Relaxed structures from a DFT study of interstitial H near the interface of amorphous HfO2 on amorphous InGaZn4O7

They can include metastable forms and reference structures, such as a clean host or a free molecule. Learned potentials proposed many of the starting structures, and made any amorphous part.

A periodic cell (Ga11HHf40In11O157Zn44, charge -1), relaxed in r2SCAN:
264
Lattice="11 0 0 0 11 0 0 0 26.5684" pbc="T T T"
O 4.388 8.616 0.117
O 10.938 7.098 0.529
O 2.943 6.469 0.659
O 9.717 9.478 0.84
In 1.441 2.5 0.873
O 6.764 8.95 0.9
Zn 7.343 7.091 1.113
Zn 0.158 10.749 1.133
O 6.173 5.541 1.281
O 1.921 9.987 1.257
Zn 5.892 1.794 1.449
O 1.267 4.471 1.472
Zn 2.887 8.364 1.491
O 5.179 10.976 1.474
In 7.988 10.478 1.6
O 10.812 1.553 1.996
Zn 4.43 5.976 1.984
Zn 3.337 0.062 2.13
O 7.783 1.441 2.241
Zn 10.156 7.892 2.183
O 2.599 1.83 2.481
O 5.317 3.281 2.489
Zn 5.548 9.118 2.544
O 8.869 4.122 2.646
Zn 6.886 4.351 2.694
Ga 9.261 2.36 2.789
O 8.408 7.251 2.757
O 4.239 7.779 2.852
Zn 1.447 5.178 3.228
O 3.434 5.407 3.592
O 0.095 6.526 3.609
O 7.049 9.96 3.565
Zn 0.955 1.844 3.73
In 3.72 3.209 3.759
O 10.269 9.188 3.862
O 4.001 10.548 3.957
In 9.018 5.713 4.112
Zn 5.789 0.247 4.38
O 1.687 3.533 4.417
O 9.945 1.878 4.501
O 2.188 8.361 4.5
Zn 8.224 8.746 4.523
O 7.062 4.885 4.593
Ga 3.591 7.011 4.629
Ga 0.403 7.965 4.741
Zn 10.159 10.939 4.724
O 5.047 2.06 4.998
O 1.272 0.292 5.071
Ga 2.747 10.024 5.144
Zn 6.389 3.362 5.496
O 8.278 7.198 5.654
O 5.066 7.39 5.663
O 10.056 4.971 5.84
Zn 1.053 4.702 5.91
Zn 9.574 3.077 6.114
Zn 6.525 6.144 6.096
O 8.886 10.341 6.069
O 2.413 6.112 6.212
O 6.009 10.844 6.365
Ga 1.193 1.357 6.628
O 0.112 7.94 6.55
O 7.785 2.408 6.714
Zn 5.372 8.978 6.716
Zn 4.691 1.326 6.758
Ga 7.702 0.491 6.908
O 0.474 3.009 6.914
O 5.357 4.502 6.872
O 3.292 9.471 6.858
In 9.478 6.576 7.315
O 2.864 1.117 7.374
Zn 10.228 9.567 7.359
Zn 3.709 5.289 7.469
Zn 2.005 7.681 7.529
O 0.07 0.331 7.681
O 7.651 5.524 7.944
O 6.362 8.338 8.317
In 6.615 3.64 8.406
Ga 2.684 10.466 8.447
O 5.231 2.02 8.506
O 7.717 0.269 8.728
Zn 0.649 3.893 8.707
O 10.709 5.587 8.733
O 9.427 8.398 8.743
O 3.479 6.907 8.822
O 1.456 9.114 8.818
O 2.612 4.152 8.87
Zn 3.328 2.367 9.201
Ga 0.244 0.941 9.423
Zn 4.646 8.358 9.393
Zn 5.776 0.523 9.584
In 6.742 6.45 9.577
O 4.209 10.253 9.583
O 2.05 0.79 9.813
O 10.679 2.612 9.816
In 7.724 9.34 9.772
O 5.341 4.905 10.042
In 10.955 8.949 10.298
Zn 8.287 1.37 10.402
O 7.379 3.128 10.426
In 3.286 5.518 10.43
O 10.119 10.896 10.386
Ga 10.292 5.924 10.464
O 6.056 8.008 10.826
O 8.436 6.135 10.882
O 4.057 2.117 11.057
O 0.549 7.121 11.092
O 6.928 10.995 11.088
Zn 5.573 3.363 11.346
In 3.347 0.005 11.508
O 8.945 8.877 11.502
Zn 8.419 4.281 11.637
O 10.417 4.569 11.742
Zn 10.776 2.64 11.766
O 1.605 9.821 11.943
O 2.277 4.616 12.091
O 3.717 6.884 12.132
Zn 2.079 7.972 12.158
Zn 9.4 10.641 12.227
O 9.095 1.616 12.3
Zn 2.736 2.695 12.398
Zn 8.295 7.388 12.525
Ga 5.184 7.962 12.503
O 4.711 9.743 12.599
Zn 6.386 10.789 12.922
O 1.015 1.854 13.004
Zn 0.596 5.467 13.052
O 5.154 4.013 13.176
O 6.527 7.055 13.422
O 3.718 0.955 13.476
O 8.195 4.131 13.588
Zn 3.516 5.168 13.577
Zn 1.051 10.892 13.67
O 6.552 1.617 13.795
Ga 8.275 2.292 13.848
O 1.378 7.161 13.78
O 9.524 6.702 13.898
O 10.203 10.013 13.881
Zn 6.485 5.108 13.966
Zn 10.735 8.159 14.294
O 7.137 9.608 14.302
O 2.965 3.237 14.419
Zn 4.076 10.28 14.594
Hf 4.813 2.249 14.665
O 10.951 4.314 14.662
O 4.495 8.255 14.795
O 2.166 9.776 14.91
Hf 1.146 2.728 14.992
O 9.301 1.558 15.194
Hf 9.279 5.282 15.331
O 3.115 5.794 15.413
Hf 2.56 7.748 15.413
Hf 8.727 10.359 15.355
Hf 6.486 7.867 15.515
O 0.959 0.911 15.649
O 7.253 5.918 15.616
O 4.765 0.715 16.038
O 5.132 3.788 16.037
O 8.451 8.375 16.111
O 0.619 7.988 16.154
O 8.207 3.795 16.267
O 7.525 0.485 16.547
O 10.215 10.043 16.632
O 1.854 3.342 16.84
Hf 1.282 10.3 16.863
O 5.357 6.555 17.029
O 5.873 9.102 17.032
Hf 3.414 4.656 17.068
O 9.803 6.046 17.137
Hf 8.735 2.08 17.219
O 2.861 8.776 17.216
Hf 6.596 4.729 17.37
Hf 10.055 8.061 17.431
Hf 5.838 0.069 17.659
O 1.944 0.69 18.112
O 10.261 3.527 18.085
Hf 4.441 7.929 18.184
O 10.15 1.05 18.314
O 7.243 2.863 18.339
O 2.957 6.202 18.305
Hf 0.92 2.307 18.522
O 4.878 4.257 18.5
O 0.279 9.405 18.657
O 7.678 5.833 18.771
O 8.727 8.665 18.914
O 7.494 0.278 19.007
O 4.712 9.881 18.971
O 5.084 1.49 19.222
Hf 9.567 5.111 19.187
O 2.301 3.766 19.294
O 0.3 6.841 19.358
Hf 9.362 10.599 19.558
O 5.618 7.407 19.812
Hf 4.184 3.222 20.083
Hf 1.86 5.665 20.077
Hf 7.201 1.973 20.3
Hf 7.649 7.643 20.255
O 8.63 3.641 20.398
Hf 1.048 8.743 20.356
O 0.628 1.981 20.537
O 2.768 7.585 20.568
O 2.385 10.281 20.569
Hf 4.346 10.959 20.562
O 8.977 1.112 20.848
O 10.938 4.652 20.754
O 9.007 6.407 20.925
O 5.9 3.403 21.114
O 10.875 10.336 21.072
O 3.324 1.646 21.211
O 3.623 5.062 21.152
O 8.34 9.502 21.289
O 6.168 0.49 21.417
Hf 10.004 2.722 21.565
Hf 4.675 7.371 21.635
Hf 1.574 0.673 21.841
O 4.711 9.423 21.892
O 6.708 7.931 22.126
O 10.941 7.998 22.073
O 1.423 5.968 22.289
Hf 10.252 5.883 22.439
O 5.689 5.862 22.649
O 7.859 2.512 22.69
Hf 6.625 9.983 22.665
Hf 6.584 4.088 22.941
Hf 9.862 9.865 22.855
O 10.851 1.201 22.959
O 1.861 3.376 23.018
O 1.668 9.742 23.047
Hf 3.106 4.81 23.137
O 10.313 3.903 23.231
O 3.544 7.225 23.345
O 8.279 5.501 23.386
Hf 1.519 7.727 23.471
O 8.267 10.917 23.534
O 4.686 3.495 23.644
O 2.302 1.036 23.813
O 8.792 8.303 23.797
Hf 7.09 7.072 24.099
O 5.729 0.598 24.182
Hf 0.665 2.535 24.416
O 10.936 6.712 24.453
O 6.058 8.883 24.472
Hf 7.566 1.48 24.61
O 10.776 9.657 24.728
Hf 4.044 1.907 24.838
Zn 9.164 4.22 24.908
O 2.451 5.66 24.875
O 7.276 3.603 24.963
Hf 1.831 10.435 25.071
O 9.515 1.991 25.192
O 5.577 6.101 25.236
O 2.142 8.399 25.283
Hf 3.889 7.151 25.494
O 2.445 2.906 25.65
Hf 9.83 8.093 25.648
O 3.688 0.032 25.709
O 10.982 4.07 25.734
O 8.185 6.952 25.889
O 0.754 0.917 26.038
H 9.844 1.519 25.968
Hf 5.568 10.158 26.072
O 7.339 0.318 26.261
O 5.249 2.535 26.283
Zn 5.958 4.389 26.264
Hf 1.094 5.631 26.424

A periodic cell (Ga11HHf40In11O157Zn44, charge +1), relaxed in r2SCAN:
264
Lattice="11 0 0 0 11 0 0 0 26.5684" pbc="T T T"
O 4.385 8.624 0.17
O 10.95 7.107 0.555
O 2.945 6.481 0.689
In 1.429 2.494 0.878
O 6.777 8.944 0.909
O 9.721 9.484 0.872
Zn 7.353 7.086 1.121
Zn 0.184 10.731 1.14
O 6.182 5.536 1.317
Zn 5.908 1.791 1.445
O 1.27 4.464 1.494
Zn 2.874 8.351 1.515
O 1.899 9.963 1.475
O 5.185 10.974 1.514
In 7.986 10.486 1.597
O 10.828 1.542 2.039
Zn 4.435 5.992 1.989
Zn 3.349 0.066 2.169
Zn 10.166 7.899 2.192
O 7.794 1.429 2.295
O 2.608 1.846 2.493
O 5.363 3.254 2.548
Zn 5.551 9.116 2.518
O 8.888 4.11 2.692
Zn 6.909 4.354 2.713
Ga 9.279 2.347 2.81
O 8.423 7.246 2.787
O 4.256 7.779 2.898
Zn 1.467 5.171 3.239
O 3.448 5.407 3.62
O 7.053 9.946 3.579
Zn 0.975 1.838 3.739
O 0.111 6.509 3.651
In 3.729 3.205 3.752
O 10.268 9.177 3.903
O 4.002 10.57 4.009
In 9.037 5.705 4.134
Zn 5.798 0.229 4.388
O 9.958 1.87 4.534
O 1.713 3.522 4.453
Zn 8.221 8.704 4.487
O 7.08 4.88 4.628
Ga 3.616 7.026 4.633
O 2.196 8.351 4.56
Zn 10.156 10.931 4.744
Ga 0.408 7.956 4.769
O 5.041 2.058 5.025
O 1.275 0.293 5.098
Ga 2.746 10.025 5.17
Zn 6.374 3.36 5.495
O 8.28 7.195 5.676
O 5.054 7.377 5.727
Zn 1.052 4.695 5.93
O 10.053 4.963 5.869
Zn 9.57 3.071 6.128
Zn 6.531 6.142 6.111
O 8.893 10.37 6.105
O 2.395 6.101 6.256
O 6.017 10.844 6.382
Ga 1.189 1.357 6.648
O 0.099 7.937 6.574
O 7.777 2.417 6.735
Zn 5.372 8.984 6.75
Zn 4.685 1.306 6.768
Ga 7.699 0.499 6.939
O 0.471 3.004 6.934
O 5.35 4.498 6.882
O 3.302 9.49 6.884
In 9.471 6.58 7.335
O 2.861 1.132 7.395
Zn 10.217 9.568 7.382
Zn 3.716 5.306 7.487
Zn 1.998 7.674 7.551
O 0.084 0.321 7.702
O 7.628 5.532 7.971
In 6.585 3.659 8.426
O 6.357 8.348 8.352
O 5.238 2.02 8.503
Ga 2.674 10.467 8.466
Zn 0.649 3.893 8.729
O 10.691 5.575 8.738
O 7.711 0.276 8.752
O 3.492 6.91 8.844
O 9.411 8.392 8.756
O 1.452 9.109 8.825
O 2.612 4.157 8.882
Zn 3.324 2.368 9.207
Ga 0.239 0.936 9.443
Zn 4.642 8.365 9.451
Zn 5.755 0.548 9.626
In 6.742 6.467 9.61
O 4.202 10.259 9.592
O 2.045 0.788 9.826
O 10.679 2.609 9.822
In 7.719 9.351 9.802
O 5.347 4.903 10.027
In 10.958 8.951 10.32
Zn 8.276 1.366 10.427
O 7.374 3.131 10.411
In 3.29 5.52 10.447
O 10.108 10.886 10.387
Ga 10.287 5.925 10.472
O 8.434 6.13 10.884
O 6.055 8.004 10.86
O 4.077 2.107 11.039
O 0.553 7.115 11.073
O 6.913 10.992 11.098
Zn 5.577 3.364 11.362
O 8.944 8.871 11.506
In 3.328 10.997 11.524
Zn 8.418 4.279 11.646
O 10.418 4.564 11.734
Zn 10.775 2.64 11.779
O 1.586 9.805 11.923
O 2.287 4.601 12.076
O 3.712 6.894 12.1
Zn 2.071 7.966 12.176
Zn 9.411 10.637 12.244
O 9.087 1.612 12.295
Zn 2.749 2.678 12.402
Zn 8.295 7.393 12.551
Ga 5.168 7.957 12.57
O 4.705 9.746 12.585
Zn 6.375 10.785 12.941
O 1.021 1.839 12.985
Zn 0.571 5.458 13.072
O 5.145 4.017 13.163
O 6.539 7.03 13.424
O 3.712 0.954 13.457
O 8.181 4.116 13.574
Zn 3.494 5.143 13.595
Zn 1.043 10.883 13.69
O 6.543 1.618 13.782
O 1.383 7.134 13.778
Ga 8.271 2.282 13.862
O 9.541 6.678 13.889
O 10.206 9.99 13.879
Zn 6.478 5.089 13.987
Zn 10.74 8.139 14.319
O 7.153 9.591 14.285
O 2.959 3.224 14.41
O 10.939 4.288 14.648
Zn 4.071 10.273 14.598
Hf 4.809 2.242 14.674
O 4.508 8.224 14.732
O 2.174 9.744 14.887
Hf 1.143 2.711 14.994
O 9.308 1.536 15.187
Hf 9.281 5.271 15.347
O 3.116 5.775 15.418
Hf 2.568 7.73 15.418
Hf 8.732 10.34 15.364
Hf 6.495 7.85 15.526
O 0.975 0.88 15.619
O 7.26 5.903 15.621
O 4.757 0.697 16.022
O 5.128 3.78 16.029
O 8.457 8.358 16.116
O 8.206 3.772 16.25
O 0.631 7.959 16.158
O 7.523 0.473 16.541
O 10.232 10.02 16.625
O 1.842 3.329 16.831
Hf 1.296 10.288 16.867
O 5.362 6.56 17.023
O 5.862 9.1 17.015
Hf 3.403 4.644 17.087
O 9.809 6.034 17.142
Hf 8.73 2.067 17.222
O 2.882 8.776 17.198
Hf 6.598 4.717 17.376
Hf 10.071 8.048 17.448
Hf 5.836 0.063 17.658
O 1.939 0.693 18.1
O 10.252 3.516 18.089
Hf 4.445 7.921 18.193
O 10.15 1.037 18.309
O 7.244 2.861 18.338
O 2.958 6.207 18.303
Hf 0.913 2.307 18.527
O 4.878 4.251 18.497
O 0.299 9.397 18.655
O 7.677 5.822 18.766
O 8.737 8.662 18.923
O 7.493 0.277 19.003
O 4.723 9.875 18.975
O 5.088 1.488 19.225
Hf 9.559 5.101 19.195
O 2.304 3.775 19.277
O 0.296 6.841 19.363
Hf 9.36 10.599 19.561
O 5.624 7.403 19.823
Hf 4.181 3.223 20.09
Hf 1.859 5.667 20.083
Hf 7.194 1.968 20.3
Hf 7.65 7.647 20.269
O 8.622 3.635 20.407
Hf 1.049 8.744 20.364
O 0.619 1.986 20.54
O 2.77 7.585 20.569
O 2.384 10.284 20.561
Hf 4.346 10.959 20.563
O 10.934 4.652 20.767
O 8.97 1.106 20.855
O 9 6.4 20.932
O 5.898 3.4 21.124
O 10.868 10.332 21.074
O 3.318 1.649 21.202
O 3.621 5.061 21.157
O 8.33 9.497 21.302
O 6.164 0.489 21.43
Hf 9.992 2.717 21.576
Hf 4.673 7.373 21.643
Hf 1.571 0.677 21.829
O 4.705 9.423 21.899
O 6.703 7.925 22.146
O 10.931 7.994 22.091
O 1.423 5.976 22.301
Hf 10.254 5.88 22.438
O 7.863 2.508 22.709
O 5.667 5.857 22.681
Hf 6.611 9.982 22.679
Hf 6.583 4.083 22.948
Hf 9.85 9.858 22.855
O 10.86 1.205 22.967
O 1.873 3.406 23.039
O 1.662 9.742 23.031
O 10.313 3.903 23.245
Hf 3.131 4.833 23.152
O 8.271 5.499 23.396
O 3.538 7.227 23.355
Hf 1.512 7.726 23.483
O 8.258 10.905 23.553
O 4.69 3.494 23.668
O 2.316 1.051 23.801
O 8.784 8.299 23.82
Hf 7.085 7.067 24.115
O 5.722 0.6 24.221
Hf 0.67 2.562 24.408
O 10.944 6.712 24.484
O 6.028 8.875 24.498
Hf 7.584 1.484 24.62
O 10.778 9.654 24.731
Hf 4.044 1.912 24.862
Zn 9.161 4.234 24.92
O 2.464 5.675 24.903
O 7.281 3.598 24.984
Hf 1.822 10.45 25.02
O 9.523 1.963 25.209
O 5.575 6.113 25.275
O 2.158 8.432 25.289
Hf 3.892 7.177 25.509
O 3.663 0.035 25.743
O 2.429 2.904 25.664
Hf 9.834 8.088 25.655
O 10.975 4.074 25.752
H 9.926 1.391 25.88
O 8.195 6.937 25.909
O 0.756 0.89 26.068
Hf 5.552 10.166 26.079
O 7.311 0.34 26.296
O 5.222 2.562 26.326
Zn 5.955 4.399 26.268
Hf 1.094 5.63 26.435

A periodic cell (Ga11HHf40In11O157Zn44, charge +1), relaxed in r2SCAN:
264
Lattice="11 0 0 0 11 0 0 0 26.5684" pbc="T T T"
O 4.445 8.502 0.112
O 2.937 6.378 0.604
O 0.136 7.267 0.584
H 9.714 4.661 0.71
In 1.362 2.539 0.911
O 9.669 9.517 0.906
O 6.761 8.965 0.973
Zn 7.325 7.089 1.112
O 1.911 9.999 1.125
Zn 0.1 10.785 1.051
Zn 5.755 1.758 1.316
O 6.141 5.531 1.278
Zn 2.802 8.312 1.32
O 1.141 4.506 1.518
O 5.11 10.941 1.492
In 7.957 10.53 1.635
Zn 4.404 6.017 1.962
Zn 3.271 0.038 2.109
O 10.792 1.535 2.06
Zn 10.172 7.916 2.173
O 7.719 1.444 2.376
O 2.574 1.84 2.455
O 5.34 3.227 2.46
Zn 5.476 9.128 2.55
O 8.892 4.122 2.592
Zn 6.889 4.322 2.652
Ga 9.237 2.343 2.811
O 8.427 7.236 2.757
O 4.134 7.808 2.824
Zn 1.45 5.199 3.234
O 3.439 5.412 3.597
O 6.995 9.934 3.593
Zn 0.944 1.854 3.746
In 3.719 3.21 3.7
O 0.087 6.519 3.668
O 10.235 9.191 3.904
O 3.945 10.595 3.966
In 9.025 5.696 4.101
Zn 5.759 0.263 4.352
O 1.714 3.525 4.436
O 9.928 1.895 4.538
Zn 8.193 8.69 4.456
O 7.072 4.857 4.565
Ga 3.571 7.05 4.594
O 2.154 8.378 4.561
Zn 10.121 10.949 4.74
Ga 0.37 7.972 4.774
O 5.016 2.085 4.995
O 1.247 0.307 5.09
Ga 2.724 10.044 5.165
Zn 6.368 3.365 5.484
O 5.045 7.409 5.642
O 8.25 7.181 5.651
O 10.034 4.964 5.848
Zn 1.038 4.701 5.909
Zn 9.551 3.081 6.137
Zn 6.503 6.147 6.05
O 8.87 10.385 6.104
O 2.381 6.114 6.235
O 5.987 10.867 6.354
Ga 1.171 1.366 6.644
O 0.071 7.946 6.579
Zn 4.665 1.327 6.746
O 7.754 2.43 6.73
Zn 5.362 8.991 6.718
Ga 7.668 0.507 6.928
O 0.46 3.018 6.925
O 5.355 4.535 6.856
O 3.297 9.501 6.869
In 9.452 6.581 7.318
O 2.847 1.138 7.378
Zn 10.187 9.583 7.38
Zn 3.705 5.316 7.467
Zn 1.979 7.679 7.544
O 0.07 0.331 7.699
O 7.635 5.527 7.967
O 6.344 8.353 8.321
In 6.578 3.672 8.416
O 5.226 2.038 8.481
Ga 2.674 10.475 8.457
O 7.688 0.283 8.741
Zn 0.651 3.905 8.72
O 10.694 5.589 8.72
O 3.486 6.915 8.825
O 9.39 8.399 8.751
O 1.448 9.118 8.815
O 2.616 4.167 8.869
Zn 3.319 2.377 9.204
Ga 0.242 0.945 9.44
Zn 4.639 8.37 9.426
Zn 5.748 0.569 9.615
In 6.751 6.476 9.594
O 4.204 10.266 9.581
O 2.05 0.796 9.816
O 10.691 2.62 9.817
In 7.703 9.362 9.797
O 5.354 4.911 10.016
In 10.947 8.958 10.306
Zn 8.274 1.367 10.429
O 7.375 3.134 10.403
In 3.299 5.529 10.438
O 10.105 10.899 10.38
Ga 10.292 5.932 10.457
O 6.062 8.018 10.836
O 8.441 6.134 10.874
O 4.088 2.112 11.029
O 6.905 0.007 11.092
O 0.554 7.127 11.06
Zn 5.585 3.374 11.36
In 3.342 0.001 11.52
O 8.945 8.886 11.497
Zn 8.428 4.28 11.633
O 10.43 4.57 11.719
Zn 10.786 2.645 11.777
O 1.596 9.815 11.916
O 2.307 4.606 12.072
O 3.724 6.91 12.077
Zn 2.077 7.974 12.16
Zn 9.426 10.643 12.246
O 9.097 1.616 12.294
Zn 2.763 2.68 12.399
Zn 8.318 7.398 12.54
Ga 5.183 7.963 12.554
O 4.722 9.752 12.582
Zn 6.391 10.796 12.944
O 1.036 1.841 12.977
Zn 0.582 5.459 13.06
O 5.159 4.025 13.166
O 6.559 7.042 13.405
O 3.737 0.961 13.453
O 8.197 4.119 13.563
Zn 3.498 5.136 13.608
Zn 1.059 10.884 13.687
O 6.56 1.628 13.79
O 1.408 7.128 13.764
Ga 8.29 2.287 13.868
O 9.562 6.681 13.876
O 10.224 9.989 13.877
Zn 6.498 5.102 13.969
Zn 10.762 8.136 14.318
O 7.18 9.601 14.283
O 2.973 3.226 14.403
O 10.955 4.285 14.634
Zn 4.09 10.275 14.59
Hf 4.825 2.25 14.679
O 4.533 8.22 14.724
O 2.197 9.74 14.877
Hf 1.157 2.709 14.992
O 9.338 1.546 15.19
Hf 9.297 5.269 15.331
O 3.133 5.769 15.44
Hf 2.592 7.725 15.405
Hf 8.762 10.34 15.373
Hf 6.525 7.86 15.513
O 1.003 0.874 15.612
O 7.277 5.907 15.605
O 4.775 0.696 16.018
O 5.136 3.775 16.057
O 0.656 7.945 16.146
O 8.48 8.36 16.116
O 8.219 3.775 16.244
O 7.543 0.484 16.535
O 10.267 10.005 16.625
O 1.856 3.322 16.825
Hf 1.328 10.278 16.859
O 5.402 6.565 17.022
O 5.892 9.108 17.009
Hf 3.415 4.639 17.115
O 9.818 6.027 17.119
Hf 8.751 2.074 17.226
O 2.913 8.764 17.183
Hf 6.625 4.738 17.379
Hf 10.106 8.032 17.452
Hf 5.856 0.074 17.654
O 1.968 0.678 18.102
O 10.267 3.519 18.112
Hf 4.487 7.93 18.179
O 10.18 1.025 18.282
O 7.274 2.891 18.348
O 2.988 6.214 18.337
Hf 0.927 2.287 18.526
O 4.912 4.28 18.523
O 0.373 9.355 18.64
O 7.718 5.855 18.785
O 8.784 8.673 18.933
O 7.529 0.305 18.994
O 4.728 9.883 18.961
O 5.091 1.491 19.203
Hf 9.61 5.123 19.214
O 2.327 3.77 19.252
O 0.271 6.769 19.315
Hf 9.388 10.62 19.581
O 5.642 7.417 19.819
Hf 4.207 3.213 20.086
Hf 1.852 5.66 20.081
Hf 7.245 2.002 20.293
Hf 7.682 7.634 20.253
O 8.653 3.666 20.433
Hf 1.115 8.79 20.372
O 0.625 1.949 20.525
O 2.767 7.549 20.643
O 2.42 10.322 20.645
Hf 4.389 10.959 20.566
O 9.021 1.165 20.837
O 10.941 4.644 20.806
O 9.021 6.419 20.99
O 5.912 3.374 21.141
O 10.909 10.324 21.061
O 3.551 4.944 21.231
O 3.397 1.649 21.273
O 8.388 9.533 21.307
O 6.22 0.514 21.396
Hf 10.033 2.792 21.6
Hf 4.723 7.354 21.664
Hf 1.606 0.76 21.897
O 4.79 9.435 21.87
O 6.76 7.948 22.132
O 0.058 7.992 22.082
O 1.405 5.919 22.322
O 5.767 5.854 22.602
Hf 10.217 5.946 22.558
Hf 6.703 10.008 22.627
O 7.93 2.548 22.749
O 1.604 3.076 22.794
Hf 9.97 9.813 22.868
O 10.788 1.052 22.959
Hf 6.5 4.038 22.996
Hf 2.8 4.537 23.091
O 1.661 9.79 23.139
O 10.335 3.957 23.373
O 3.656 7.411 23.38
O 8.234 5.411 23.477
Hf 1.632 7.707 23.482
O 4.518 3.453 23.593
O 8.348 10.805 23.631
O 8.987 8.09 23.694
O 2.318 1.107 23.986
O 5.84 0.663 24.116
Hf 7.151 7.075 24.071
Hf 0.432 2.349 24.446
O 0.038 6.667 24.524
O 6.187 8.924 24.467
Hf 7.838 1.476 24.645
Hf 4.24 1.691 24.65
O 2.472 5.712 24.749
O 10.77 9.669 24.824
O 7.015 3.437 25.011
Zn 8.954 4.205 24.957
O 5.643 6.05 25.2
Hf 1.874 10.383 25.172
O 9.563 2.213 25.268
O 2.168 8.357 25.326
Hf 3.942 7.065 25.438
O 3.801 10.891 25.627
O 1.497 3.57 25.651
Hf 9.911 8.054 25.686
O 8.148 7.142 25.912
O 0.854 0.933 26.107
Hf 5.63 10.048 26.095
O 7.223 0.448 26.346
O 4.722 2.608 26.324
Zn 5.761 4.334 26.273
O 10.041 4.867 26.387
Hf 1.085 5.598 26.359
